Relaxed structures from a DFT study of an adlayer of SiCl on Rh(211)

They can include metastable forms and reference structures, such as a clean host or a free molecule. Learned potentials proposed many of the starting structures, and made any amorphous part.

A slab (Cl11Rh72Si11), relaxed in rev-vdW-DF2 with the first 36 atoms held:
94
Lattice="10.4379 0 0 -2.0876 10.227 0 0 0 25" pbc="T T F"
Rh 9.394 0.852 6
Rh 7.307 2.557 6
Rh 5.219 4.261 6
Rh 3.131 5.966 6
Rh 1.044 7.67 6
Rh -1.044 9.375 6
Rh 3.479 0 6.778
Rh 1.392 1.704 6.778
Rh -0.696 3.409 6.778
Rh 7.654 5.114 6.778
Rh 5.567 6.818 6.778
Rh 3.479 8.523 6.778
Rh 5.915 0.852 7.556
Rh 3.827 2.557 7.556
Rh 1.74 4.261 7.556
Rh -0.348 5.966 7.556
Rh 8.002 7.67 7.556
Rh 5.915 9.375 7.556
Rh 0 0 8.334
Rh 8.35 1.704 8.334
Rh 6.263 3.409 8.334
Rh 4.175 5.114 8.334
Rh 2.088 6.818 8.334
Rh 0 8.523 8.334
Rh 2.436 0.852 9.112
Rh 0.348 2.557 9.112
Rh 8.698 4.261 9.112
Rh 6.611 5.966 9.112
Rh 4.523 7.67 9.112
Rh 2.436 9.375 9.112
Rh 6.959 0 9.89
Rh 4.871 1.704 9.89
Rh 2.783 3.409 9.89
Rh 0.696 5.114 9.89
Rh -1.392 6.818 9.89
Rh 6.959 8.523 9.89
Rh 9.392 0.843 10.637
Rh 7.31 2.543 10.614
Rh 5.212 4.252 10.641
Rh 3.125 5.96 10.618
Rh 1.045 7.667 10.589
Rh -1.052 9.366 10.613
Rh 7.655 5.122 11.433
Rh 3.481 8.56 11.447
Rh 3.459 0.002 11.454
Rh 1.396 1.684 11.464
Rh -0.68 3.4 11.453
Rh 5.545 6.803 11.467
Rh -0.377 5.89 12.108
Rh 3.818 2.527 12.226
Rh 1.707 4.218 12.179
Rh 7.96 7.614 12.184
Rh 5.917 0.899 12.281
Rh 5.916 9.375 12.271
Rh -0.037 8.417 12.837
Rh 8.465 1.772 12.929
Rh 6.396 3.49 12.927
Rh 2.095 6.813 12.889
Rh -2.031 10.219 12.896
Rh 4.162 5.076 13.048
Rh 4.545 7.639 13.801
Rh 2.277 9.235 13.841
Rh 6.785 5.997 14.103
Si 4.394 9.969 14.323
Rh 8.874 4.011 14.447
Rh 2.532 3.373 14.525
Rh 0.16 6.249 14.613
Rh 2.031 0.063 14.696
Si 4.92 3.536 14.708
Si 2.564 5.674 14.834
Rh 8.582 8.139 14.79
Rh 6.692 10.226 14.857
Rh 6.84 1.934 15.021
Rh 0.246 1.961 14.986
Rh 4.282 1.325 15.159
Si 6.25 7.976 15.385
Si 0.805 8.305 15.527
Si 0.546 4.193 15.68
Si 8.534 5.955 15.737
Si 8.745 2.292 16.173
Cl 5.763 4.876 16.157
Si -1.872 10.008 16.204
Si 2.326 1.791 16.292
Cl 3.21 6.409 16.644
Si 5.642 1.534 17.033
Cl 5.829 7.847 17.402
Cl 0.904 8.313 17.598
Cl 0.791 4.553 17.709
Cl 8.325 5.875 17.783
Cl 8.781 2.397 18.224
Cl 8.438 9.735 18.222
Cl 3.718 10.072 18.178
Cl 2.339 1.8 18.334
Cl 5.425 2.971 18.517

A slab (Cl11Rh72Si11), relaxed in rev-vdW-DF2 with the first 36 atoms held:
94
Lattice="10.4379 0 0 -2.0876 10.227 0 0 0 25" pbc="T T F"
Rh 9.394 0.852 6
Rh 7.307 2.557 6
Rh 5.219 4.261 6
Rh 3.131 5.966 6
Rh 1.044 7.67 6
Rh -1.044 9.375 6
Rh 3.479 0 6.778
Rh 1.392 1.704 6.778
Rh -0.696 3.409 6.778
Rh 7.654 5.114 6.778
Rh 5.567 6.818 6.778
Rh 3.479 8.523 6.778
Rh 5.915 0.852 7.556
Rh 3.827 2.557 7.556
Rh 1.74 4.261 7.556
Rh -0.348 5.966 7.556
Rh 8.002 7.67 7.556
Rh 5.915 9.375 7.556
Rh 0 0 8.334
Rh 8.35 1.704 8.334
Rh 6.263 3.409 8.334
Rh 4.175 5.114 8.334
Rh 2.088 6.818 8.334
Rh 0 8.523 8.334
Rh 2.436 0.852 9.112
Rh 0.348 2.557 9.112
Rh 8.698 4.261 9.112
Rh 6.611 5.966 9.112
Rh 4.523 7.67 9.112
Rh 2.436 9.375 9.112
Rh 6.959 0 9.89
Rh 4.871 1.704 9.89
Rh 2.783 3.409 9.89
Rh 0.696 5.114 9.89
Rh -1.392 6.818 9.89
Rh 6.959 8.523 9.89
Rh 9.404 0.837 10.603
Rh 7.308 2.538 10.611
Rh 5.197 4.253 10.607
Rh 3.122 5.962 10.615
Rh 1.041 7.664 10.618
Rh -1.064 9.369 10.6
Rh 1.378 1.72 11.444
Rh 7.65 5.11 11.435
Rh 5.555 6.819 11.446
Rh 1.41 10.225 11.413
Rh -0.69 3.397 11.459
Rh 3.486 8.516 11.455
Rh 5.921 0.834 12.233
Rh 3.814 2.544 12.194
Rh 1.722 4.25 12.211
Rh -0.358 5.953 12.19
Rh 8 7.681 12.2
Rh 5.906 9.36 12.228
Rh 8.379 1.668 12.944
Rh 6.243 3.413 12.945
Rh -0.012 8.576 12.919
Rh 0.028 0.003 12.964
Rh 4.168 5.135 13.007
Rh 2.099 6.837 13.011
Rh 2.426 0.807 13.739
Rh 6.595 5.98 13.729
Rh 2.422 9.388 13.741
Rh 8.616 4.175 13.923
Rh 4.441 7.603 14.032
Rh 0.287 2.429 14.088
Rh 0.709 5.178 14.633
Rh -1.381 6.873 14.585
Rh 7.018 8.586 14.611
Rh 2.804 3.441 14.672
Rh 7.037 0.085 14.867
Rh 4.932 1.712 14.856
Si 7.303 2.471 14.853
Si 5.089 4.053 14.898
Si 0.807 7.645 14.86
Si 9.441 0.674 15.076
Si 3.016 5.884 15.082
Si 2.909 1.378 15.877
Si 9.174 5.067 15.956
Si 5.242 8.336 16.046
Si 1.019 3.458 16.135
Si 8.31 8.016 16.335
Cl 5.944 5.05 16.516
Cl 1.287 8.411 16.703
Si 5.949 0.871 16.799
Cl 9.677 0.971 17.165
Cl 3.067 5.962 17.191
Cl 2.433 0.914 17.809
Cl 6.883 2.365 17.93
Cl 8.716 4.986 17.959
Cl 5.492 7.887 18.043
Cl 1.053 3.62 18.19
Cl -1.648 8.309 18.295
Cl 3.217 10.03 18.463

A slab (Cl11Rh72Si11), relaxed in rev-vdW-DF2 with the first 36 atoms held:
94
Lattice="10.4379 0 0 -2.0876 10.227 0 0 0 25" pbc="T T F"
Rh 9.394 0.852 6
Rh 7.307 2.557 6
Rh 5.219 4.261 6
Rh 3.131 5.966 6
Rh 1.044 7.67 6
Rh -1.044 9.375 6
Rh 3.479 0 6.778
Rh 1.392 1.704 6.778
Rh -0.696 3.409 6.778
Rh 7.654 5.114 6.778
Rh 5.567 6.818 6.778
Rh 3.479 8.523 6.778
Rh 5.915 0.852 7.556
Rh 3.827 2.557 7.556
Rh 1.74 4.261 7.556
Rh -0.348 5.966 7.556
Rh 8.002 7.67 7.556
Rh 5.915 9.375 7.556
Rh 0 0 8.334
Rh 8.35 1.704 8.334
Rh 6.263 3.409 8.334
Rh 4.175 5.114 8.334
Rh 2.088 6.818 8.334
Rh 0 8.523 8.334
Rh 2.436 0.852 9.112
Rh 0.348 2.557 9.112
Rh 8.698 4.261 9.112
Rh 6.611 5.966 9.112
Rh 4.523 7.67 9.112
Rh 2.436 9.375 9.112
Rh 6.959 0 9.89
Rh 4.871 1.704 9.89
Rh 2.783 3.409 9.89
Rh 0.696 5.114 9.89
Rh -1.392 6.818 9.89
Rh 6.959 8.523 9.89
Rh 9.406 0.828 10.625
Rh 7.294 2.556 10.608
Rh 5.203 4.27 10.608
Rh 3.146 5.965 10.588
Rh 1.047 7.675 10.584
Rh -1.027 9.359 10.603
Rh 3.499 0.022 11.43
Rh 9.731 3.397 11.433
Rh 3.493 8.527 11.424
Rh 1.402 1.662 11.477
Rh 7.661 5.123 11.451
Rh 5.575 6.825 11.472
Rh 1.707 4.238 12.146
Rh 3.813 2.548 12.23
Rh -0.349 5.956 12.202
Rh 5.89 9.349 12.239
Rh 5.883 0.832 12.257
Rh 8.015 7.64 12.267
Rh 2.081 6.778 12.824
Rh 0.108 8.539 12.846
Rh 8.313 1.691 12.909
Rh 6.249 3.423 12.921
Rh 4.137 5.107 12.947
Rh -2.051 10.109 12.984
Rh 0.259 2.395 13.794
Rh 6.594 5.913 13.842
Rh 4.46 7.584 13.911
Rh 2.434 9.359 13.932
Rh 2.424 0.878 14.003
Rh 8.754 4.219 13.988
Rh 2.521 3.754 14.578
Rh 0.431 5.951 14.72
Rh 4.863 2.046 14.833
Rh 6.76 8.575 14.81
Rh 6.924 0.266 14.877
Si 9.331 0.689 14.85
Si 7.29 2.678 14.9
Rh -1.225 8.111 14.89
Si 4.98 4.449 15.017
Si 2.47 7.268 15.045
Si 8.391 6.022 15.401
Si 0.653 9.309 15.45
Si 0.273 3.847 15.54
Si 2.866 2.03 16.005
Si 4.865 8.47 16.037
Si 5.921 1.207 16.738
Si 8.068 8.767 16.774
Cl 1.877 6.396 16.902
Cl 4.82 4.908 17.045
Cl 10.116 0.733 17.095
Cl 7.386 2.717 17.351
Cl 7.932 5.741 17.406
Cl 0.893 9.332 17.533
Cl -0.034 3.77 17.583
Cl 2.662 2.232 18.04
Cl 4.592 7.989 18.006
Cl 5.516 0.697 18.697
Cl 8.037 8.475 18.831

A slab (Cl12Rh72Si12), relaxed in rev-vdW-DF2 with the first 36 atoms held:
96
Lattice="10.4379 0 0 -2.0876 10.227 0 0 0 25" pbc="T T F"
Rh 9.394 0.852 6
Rh 7.307 2.557 6
Rh 5.219 4.261 6
Rh 3.131 5.966 6
Rh 1.044 7.67 6
Rh -1.044 9.375 6
Rh 3.479 0 6.778
Rh 1.392 1.704 6.778
Rh -0.696 3.409 6.778
Rh 7.654 5.114 6.778
Rh 5.567 6.818 6.778
Rh 3.479 8.523 6.778
Rh 5.915 0.852 7.556
Rh 3.827 2.557 7.556
Rh 1.74 4.261 7.556
Rh -0.348 5.966 7.556
Rh 8.002 7.67 7.556
Rh 5.915 9.375 7.556
Rh 0 0 8.334
Rh 8.35 1.704 8.334
Rh 6.263 3.409 8.334
Rh 4.175 5.114 8.334
Rh 2.088 6.818 8.334
Rh 0 8.523 8.334
Rh 2.436 0.852 9.112
Rh 0.348 2.557 9.112
Rh 8.698 4.261 9.112
Rh 6.611 5.966 9.112
Rh 4.523 7.67 9.112
Rh 2.436 9.375 9.112
Rh 6.959 0 9.89
Rh 4.871 1.704 9.89
Rh 2.783 3.409 9.89
Rh 0.696 5.114 9.89
Rh -1.392 6.818 9.89
Rh 6.959 8.523 9.89
Rh 9.374 0.864 10.603
Rh 7.322 2.54 10.603
Rh 5.232 4.257 10.604
Rh 3.129 5.965 10.607
Rh 1.044 7.668 10.607
Rh -1.051 9.387 10.604
Rh -0.687 3.42 11.449
Rh 1.389 1.713 11.46
Rh 7.663 5.112 11.46
Rh 5.559 6.825 11.455
Rh 3.481 8.525 11.464
Rh 1.4 10.22 11.455
Rh 5.923 0.827 12.233
Rh 3.837 2.524 12.19
Rh 1.731 4.244 12.201
Rh -0.363 5.954 12.201
Rh 7.968 7.673 12.19
Rh 5.889 9.378 12.233
Rh 10.392 0.039 12.899
Rh 8.359 1.715 12.938
Rh 6.31 3.373 12.899
Rh 4.155 5.1 12.933
Rh 2.083 6.812 12.946
Rh -0.009 8.5 12.933
Rh 2.354 0.748 13.852
Rh 6.525 5.866 13.852
Rh 0.35 2.514 13.983
Rh 8.656 4.254 13.983
Rh 4.448 7.575 13.975
Rh 2.357 9.282 13.975
Rh 5.03 1.696 14.605
Rh 2.933 3.421 14.626
Rh -1.409 6.966 14.626
Rh 6.919 8.675 14.605
Rh 0.798 5.239 14.659
Si 5.308 4.065 14.857
Si -1.254 9.422 14.857
Si 3.138 5.844 15.047
Si 0.923 7.652 15.047
Rh 7.345 0.473 15.113
Si 8.845 2.31 15.238
Si 3.829 8.95 15.695
Si 3.207 1.364 15.864
Si 6.959 6.824 15.865
Si 1.167 3.415 16.062
Si -1.062 5.235 16.062
Si 6.127 1.675 16.663
Si 6.679 9.747 16.663
Cl 6.089 3.848 17.047
Cl -1.622 10.145 17.047
Cl 3.43 5.703 17.13
Cl 0.727 7.91 17.13
Cl 8.941 2.427 17.412
Cl 3.607 8.678 17.709
Cl 3.147 0.809 17.835
Cl 6.426 6.654 17.836
Cl 1.363 3.371 18.12
Cl 9.293 5.419 18.12
Cl 6.052 1.423 18.736
Cl 6.447 9.623 18.736

A slab (Cl12Rh72Si12), relaxed in rev-vdW-DF2 with the first 36 atoms held:
96
Lattice="10.4379 0 0 -2.0876 10.227 0 0 0 25" pbc="T T F"
Rh 9.394 0.852 6
Rh 7.307 2.557 6
Rh 5.219 4.261 6
Rh 3.131 5.966 6
Rh 1.044 7.67 6
Rh -1.044 9.375 6
Rh 3.479 0 6.778
Rh 1.392 1.704 6.778
Rh -0.696 3.409 6.778
Rh 7.654 5.114 6.778
Rh 5.567 6.818 6.778
Rh 3.479 8.523 6.778
Rh 5.915 0.852 7.556
Rh 3.827 2.557 7.556
Rh 1.74 4.261 7.556
Rh -0.348 5.966 7.556
Rh 8.002 7.67 7.556
Rh 5.915 9.375 7.556
Rh 0 0 8.334
Rh 8.35 1.704 8.334
Rh 6.263 3.409 8.334
Rh 4.175 5.114 8.334
Rh 2.088 6.818 8.334
Rh 0 8.523 8.334
Rh 2.436 0.852 9.112
Rh 0.348 2.557 9.112
Rh 8.698 4.261 9.112
Rh 6.611 5.966 9.112
Rh 4.523 7.67 9.112
Rh 2.436 9.375 9.112
Rh 6.959 0 9.89
Rh 4.871 1.704 9.89
Rh 2.783 3.409 9.89
Rh 0.696 5.114 9.89
Rh -1.392 6.818 9.89
Rh 6.959 8.523 9.89
Rh 9.37 0.862 10.605
Rh 7.331 2.547 10.598
Rh 5.221 4.27 10.584
Rh 3.137 5.964 10.622
Rh 1.046 7.66 10.615
Rh -1.051 9.386 10.611
Rh 7.673 5.128 11.437
Rh 1.401 10.214 11.446
Rh 1.379 1.716 11.454
Rh -0.697 3.415 11.46
Rh 5.56 6.823 11.463
Rh 3.478 8.532 11.465
Rh 5.917 0.835 12.237
Rh 3.832 2.522 12.178
Rh 1.734 4.246 12.202
Rh -0.365 5.941 12.22
Rh 7.982 7.671 12.196
Rh 5.884 9.376 12.243
Rh 6.26 3.387 12.789
Rh 10.37 0.038 12.907
Rh 0.015 8.501 12.933
Rh 8.341 1.707 12.966
Rh 4.173 5.063 12.954
Rh 2.085 6.832 12.967
Rh 2.334 0.751 13.802
Rh 6.518 5.923 13.843
Rh 4.443 7.596 13.914
Rh 0.333 2.515 13.97
Rh 2.362 9.367 14.101
Rh 8.581 4.206 14.153
Rh 2.915 3.333 14.558
Rh -1.347 6.942 14.644
Rh 6.942 8.632 14.616
Rh 5.215 1.863 14.661
Rh 0.842 5.201 14.664
Si -1.231 9.387 14.836
Si 6.304 3.957 15.019
Si 3.226 5.757 14.981
Si 0.978 7.629 15.061
Rh 7.378 0.4 15.174
Si 8.908 2.199 15.288
Si 3.382 1.216 15.748
Si 3.877 8.847 15.738
Si 7.063 6.795 15.891
Si 1.23 3.352 16.045
Si -0.943 5.247 16.126
Si 6.738 9.675 16.701
Si 6.178 1.588 16.758
Cl 3.649 5.494 17.012
Cl -1.534 10.018 17.043
Cl 0.842 7.771 17.167
Cl 6.329 3.76 17.292
Cl 9.101 2.299 17.45
Cl 3.236 0.675 17.726
Cl 3.738 8.469 17.748
Cl 6.57 6.603 17.871
Cl 1.519 3.289 18.093
Cl -1.031 5.314 18.185
Cl 6.062 1.254 18.816
Cl 6.543 9.559 18.778

A slab (Cl12Rh72Si12), relaxed in rev-vdW-DF2 with the first 36 atoms held:
96
Lattice="10.4379 0 0 -2.0876 10.227 0 0 0 25" pbc="T T F"
Rh 9.394 0.852 6
Rh 7.307 2.557 6
Rh 5.219 4.261 6
Rh 3.131 5.966 6
Rh 1.044 7.67 6
Rh -1.044 9.375 6
Rh 3.479 0 6.778
Rh 1.392 1.704 6.778
Rh -0.696 3.409 6.778
Rh 7.654 5.114 6.778
Rh 5.567 6.818 6.778
Rh 3.479 8.523 6.778
Rh 5.915 0.852 7.556
Rh 3.827 2.557 7.556
Rh 1.74 4.261 7.556
Rh -0.348 5.966 7.556
Rh 8.002 7.67 7.556
Rh 5.915 9.375 7.556
Rh 0 0 8.334
Rh 8.35 1.704 8.334
Rh 6.263 3.409 8.334
Rh 4.175 5.114 8.334
Rh 2.088 6.818 8.334
Rh 0 8.523 8.334
Rh 2.436 0.852 9.112
Rh 0.348 2.557 9.112
Rh 8.698 4.261 9.112
Rh 6.611 5.966 9.112
Rh 4.523 7.67 9.112
Rh 2.436 9.375 9.112
Rh 6.959 0 9.89
Rh 4.871 1.704 9.89
Rh 2.783 3.409 9.89
Rh 0.696 5.114 9.89
Rh -1.392 6.818 9.89
Rh 6.959 8.523 9.89
Rh 9.386 0.847 10.602
Rh 7.306 2.562 10.611
Rh 5.211 4.25 10.576
Rh 3.142 5.964 10.614
Rh 1.044 7.654 10.612
Rh -1.057 9.354 10.62
Rh 1.382 1.706 11.431
Rh -0.682 3.395 11.437
Rh 7.664 5.124 11.441
Rh 1.392 10.222 11.422
Rh 5.572 6.814 11.466
Rh 3.482 8.522 11.466
Rh 5.891 0.853 12.204
Rh 3.836 2.57 12.182
Rh 1.722 4.257 12.211
Rh -0.355 5.944 12.234
Rh 7.991 7.649 12.249
Rh 5.899 9.355 12.213
Rh 8.347 1.684 12.948
Rh 6.245 3.468 12.915
Rh 4.232 5.093 12.93
Rh 2.09 6.825 12.965
Rh 0.001 8.509 12.96
Rh 8.334 10.221 12.952
Rh 2.432 0.858 13.702
Rh 8.653 4.191 13.819
Rh 6.655 5.963 13.88
Rh 4.486 7.583 13.95
Rh 2.347 9.334 13.937
Rh 0.236 2.43 13.991
Rh 2.747 3.398 14.548
Rh 6.953 0.079 14.62
Rh 4.845 1.871 14.642
Rh 0.775 5.206 14.711
Si 7.09 2.509 14.848
Rh 7.081 8.663 14.842
Si 3.214 5.745 14.875
Si -1.019 9.41 14.887
Rh -1.229 7.036 14.994
Si 9.247 0.832 15.105
Si 1.124 7.591 15.055
Si 7.706 5.046 15.784
Si 5.013 0.065 15.967
Si 0.961 3.232 15.987
Si 5.113 8.436 15.996
Si 4.027 3.122 16.436
Cl 1.855 0.102 16.612
Si -0.584 5.399 16.589
Si 7.938 7.809 16.833
Cl 4.134 5.381 16.907
Cl 6.929 3.253 17.076
Cl 1.767 7.615 17.081
Cl 9.017 1.014 17.204
Cl 7.014 6.14 17.883
Cl 4.838 0.152 18.005
Cl 0.86 2.856 17.998
Cl 4.905 8.281 18.044
Cl 3.936 2.934 18.523
Cl -0.271 5.731 18.614
Cl 8.47 8.739 18.605

A slab (Cl13Rh72Si13), relaxed in rev-vdW-DF2 with the first 36 atoms held:
98
Lattice="10.4379 0 0 -2.0876 10.227 0 0 0 25" pbc="T T F"
Rh 9.394 0.852 6
Rh 7.307 2.557 6
Rh 5.219 4.261 6
Rh 3.131 5.966 6
Rh 1.044 7.67 6
Rh -1.044 9.375 6
Rh 3.479 0 6.778
Rh 1.392 1.704 6.778
Rh -0.696 3.409 6.778
Rh 7.654 5.114 6.778
Rh 5.567 6.818 6.778
Rh 3.479 8.523 6.778
Rh 5.915 0.852 7.556
Rh 3.827 2.557 7.556
Rh 1.74 4.261 7.556
Rh -0.348 5.966 7.556
Rh 8.002 7.67 7.556
Rh 5.915 9.375 7.556
Rh 0 0 8.334
Rh 8.35 1.704 8.334
Rh 6.263 3.409 8.334
Rh 4.175 5.114 8.334
Rh 2.088 6.818 8.334
Rh 0 8.523 8.334
Rh 2.436 0.852 9.112
Rh 0.348 2.557 9.112
Rh 8.698 4.261 9.112
Rh 6.611 5.966 9.112
Rh 4.523 7.67 9.112
Rh 2.436 9.375 9.112
Rh 6.959 0 9.89
Rh 4.871 1.704 9.89
Rh 2.783 3.409 9.89
Rh 0.696 5.114 9.89
Rh -1.392 6.818 9.89
Rh 6.959 8.523 9.89
Rh 9.395 0.853 10.621
Rh 7.32 2.542 10.595
Rh 5.227 4.257 10.606
Rh 3.131 5.965 10.602
Rh 1.038 7.677 10.606
Rh -1.061 9.385 10.595
Rh 3.478 0.005 11.448
Rh 1.391 1.715 11.444
Rh -0.685 3.41 11.444
Rh 7.659 5.113 11.448
Rh 5.568 6.83 11.457
Rh 3.491 8.525 11.457
Rh 5.914 0.829 12.223
Rh 3.835 2.546 12.194
Rh 1.731 4.251 12.218
Rh -0.361 5.971 12.194
Rh 7.98 7.665 12.223
Rh 5.903 9.361 12.252
Rh 8.332 1.656 12.917
Rh 6.296 3.366 12.897
Rh 4.172 5.14 12.927
Rh 2.114 6.82 12.927
Rh -0.048 8.546 12.897
Rh 8.307 10.199 12.917
Rh 2.435 0.79 13.837
Rh 8.637 4.248 13.837
Rh 6.555 5.886 13.881
Rh 2.368 9.304 13.881
Rh 0.336 2.542 14.102
Rh 4.529 7.678 14.137
Rh 5.018 1.7 14.616
Rh 9.012 6.961 14.616
Rh 2.937 3.505 14.651
Rh 0.76 5.283 14.651
Si 5.291 4.092 14.847
Si 0.864 7.707 14.847
Si 3.09 5.916 15.026
Si 0.573 0.456 15.118
Si 8.684 2.357 15.119
Rh 7.313 0.453 15.198
Rh 7.331 8.96 15.198
Si 6.077 7.104 15.744
Si 3.656 9.08 15.744
Si 3.182 1.517 15.895
Si 9.2 5.126 15.895
Si 1.197 3.596 16.134
Si 6.052 1.704 16.712
Si 8.808 7.974 16.712
Si 8.712 0.018 17.061
Cl 5.918 3.892 17.064
Cl 0.541 8.281 17.064
Cl 3.047 5.863 17.158
Cl 0.461 0.438 17.598
Cl 8.686 2.245 17.599
Cl 5.911 6.71 17.753
Cl 3.304 8.838 17.753
Cl 3.161 1.135 17.908
Cl 8.831 5.03 17.909
Cl 1.148 3.537 18.195
Cl 5.937 1.54 18.822
Cl 8.671 7.831 18.823
Cl 6.149 9.664 18.99

A slab (Cl13Rh72Si13), relaxed in rev-vdW-DF2 with the first 36 atoms held:
98
Lattice="10.4379 0 0 -2.0876 10.227 0 0 0 25" pbc="T T F"
Rh 9.394 0.852 6
Rh 7.307 2.557 6
Rh 5.219 4.261 6
Rh 3.131 5.966 6
Rh 1.044 7.67 6
Rh -1.044 9.375 6
Rh 3.479 0 6.778
Rh 1.392 1.704 6.778
Rh -0.696 3.409 6.778
Rh 7.654 5.114 6.778
Rh 5.567 6.818 6.778
Rh 3.479 8.523 6.778
Rh 5.915 0.852 7.556
Rh 3.827 2.557 7.556
Rh 1.74 4.261 7.556
Rh -0.348 5.966 7.556
Rh 8.002 7.67 7.556
Rh 5.915 9.375 7.556
Rh 0 0 8.334
Rh 8.35 1.704 8.334
Rh 6.263 3.409 8.334
Rh 4.175 5.114 8.334
Rh 2.088 6.818 8.334
Rh 0 8.523 8.334
Rh 2.436 0.852 9.112
Rh 0.348 2.557 9.112
Rh 8.698 4.261 9.112
Rh 6.611 5.966 9.112
Rh 4.523 7.67 9.112
Rh 2.436 9.375 9.112
Rh 6.959 0 9.89
Rh 4.871 1.704 9.89
Rh 2.783 3.409 9.89
Rh 0.696 5.114 9.89
Rh -1.392 6.818 9.89
Rh 6.959 8.523 9.89
Rh 9.395 0.853 10.621
Rh 7.32 2.542 10.595
Rh 5.227 4.257 10.606
Rh 3.131 5.965 10.602
Rh 1.038 7.677 10.606
Rh -1.061 9.385 10.595
Rh 3.478 0.005 11.448
Rh 1.391 1.715 11.444
Rh -0.685 3.41 11.444
Rh 7.659 5.113 11.448
Rh 5.568 6.83 11.457
Rh 3.491 8.525 11.457
Rh 5.914 0.829 12.223
Rh 3.835 2.546 12.194
Rh 1.731 4.251 12.218
Rh -0.361 5.971 12.194
Rh 7.98 7.665 12.223
Rh 5.903 9.361 12.252
Rh 8.332 1.656 12.917
Rh 6.296 3.367 12.897
Rh 4.172 5.14 12.927
Rh 2.114 6.82 12.927
Rh -0.048 8.546 12.897
Rh 8.307 10.199 12.917
Rh 2.435 0.79 13.838
Rh 8.637 4.248 13.838
Rh 6.555 5.885 13.881
Rh 2.368 9.304 13.882
Rh 0.336 2.542 14.102
Rh 4.53 7.678 14.136
Rh 5.018 1.7 14.616
Rh 9.013 6.96 14.617
Rh 2.937 3.505 14.651
Rh 0.76 5.282 14.651
Si 5.291 4.092 14.847
Si 0.864 7.707 14.847
Si 3.091 5.916 15.025
Si 0.573 0.456 15.119
Si 8.683 2.357 15.118
Rh 7.313 0.452 15.198
Rh 7.331 8.96 15.198
Si 6.077 7.104 15.744
Si 3.657 9.079 15.744
Si 3.183 1.517 15.896
Si 9.201 5.126 15.895
Si 1.198 3.597 16.135
Si 6.052 1.704 16.711
Si -1.628 7.975 16.712
Si 8.713 0.018 17.06
Cl 5.919 3.892 17.064
Cl 0.542 8.282 17.064
Cl 3.047 5.864 17.157
Cl 0.464 0.439 17.596
Cl 8.689 2.245 17.596
Cl 5.911 6.71 17.754
Cl 3.306 8.838 17.754
Cl 3.164 1.137 17.909
Cl 8.831 5.03 17.909
Cl 1.15 3.538 18.196
Cl 5.941 1.541 18.823
Cl 8.673 7.832 18.822
Cl 6.153 9.665 18.989

A slab (Cl13Rh72Si13), relaxed in rev-vdW-DF2 with the first 36 atoms held:
98
Lattice="10.4379 0 0 -2.0876 10.227 0 0 0 25" pbc="T T F"
Rh 9.394 0.852 6
Rh 7.307 2.557 6
Rh 5.219 4.261 6
Rh 3.131 5.966 6
Rh 1.044 7.67 6
Rh -1.044 9.375 6
Rh 3.479 0 6.778
Rh 1.392 1.704 6.778
Rh -0.696 3.409 6.778
Rh 7.654 5.114 6.778
Rh 5.567 6.818 6.778
Rh 3.479 8.523 6.778
Rh 5.915 0.852 7.556
Rh 3.827 2.557 7.556
Rh 1.74 4.261 7.556
Rh -0.348 5.966 7.556
Rh 8.002 7.67 7.556
Rh 5.915 9.375 7.556
Rh 0 0 8.334
Rh 8.35 1.704 8.334
Rh 6.263 3.409 8.334
Rh 4.175 5.114 8.334
Rh 2.088 6.818 8.334
Rh 0 8.523 8.334
Rh 2.436 0.852 9.112
Rh 0.348 2.557 9.112
Rh 8.698 4.261 9.112
Rh 6.611 5.966 9.112
Rh 4.523 7.67 9.112
Rh 2.436 9.375 9.112
Rh 6.959 0 9.89
Rh 4.871 1.704 9.89
Rh 2.783 3.409 9.89
Rh 0.696 5.114 9.89
Rh -1.392 6.818 9.89
Rh 6.959 8.523 9.89
Rh 9.383 0.863 10.594
Rh 7.313 2.548 10.59
Rh 5.219 4.262 10.611
Rh 3.124 5.963 10.612
Rh 1.042 7.659 10.628
Rh -1.059 9.372 10.629
Rh -0.682 3.424 11.429
Rh 7.675 5.117 11.441
Rh 5.564 6.824 11.429
Rh 3.464 8.53 11.421
Rh 1.376 1.706 11.457
Rh 1.389 10.215 11.46
Rh 5.916 0.837 12.193
Rh 3.84 2.536 12.216
Rh 1.757 4.27 12.219
Rh -0.34 5.944 12.24
Rh 5.919 9.393 12.195
Rh 7.964 7.636 12.262
Rh 10.341 0.007 12.937
Rh 8.331 1.695 12.893
Rh 6.311 3.417 12.877
Rh 4.139 5.136 12.95
Rh 2.107 6.827 12.961
Rh -0.033 8.472 12.964
Rh 2.312 0.745 13.793
Rh 4.497 7.867 13.764
Rh 0.366 2.537 13.889
Rh 8.659 4.273 13.899
Rh 6.55 5.923 13.863
Rh 2.268 9.306 14.093
Rh 5.161 1.677 14.556
Rh 3.032 3.313 14.725
Rh 1.007 5.174 14.793
Rh -1.331 6.897 14.776
Si -1.287 9.372 14.842
Si 5.304 4.058 14.851
Rh 6.936 8.471 14.999
Rh 7.429 0.393 15.08
Si 8.845 2.303 15.105
Si 1.031 7.546 15.079
Si 5.013 6.495 15.495
Si 3.836 8.983 15.692
Si 3.387 1.052 15.752
Si 1.167 3.13 16.011
Si -0.973 4.994 15.982
Si 3.057 5.262 16.067
Si 6.204 1.623 16.629
Si 7.884 7.296 16.756
Si 6.708 10.002 16.842
Cl 0.562 0.053 16.978
Cl 6.289 3.753 17.009
Cl 0.905 7.676 17.173
Cl 8.846 2.029 17.518
Cl 3.267 0.532 17.725
Cl 6.114 6.467 17.716
Cl 3.696 8.483 17.674
Cl 9.208 4.839 18.03
Cl 1.241 2.909 18.059
Cl 3.216 5.238 18.162
Cl 8.72 7.724 18.641
Cl 5.964 1.336 18.69
Cl 6.349 9.592 18.853
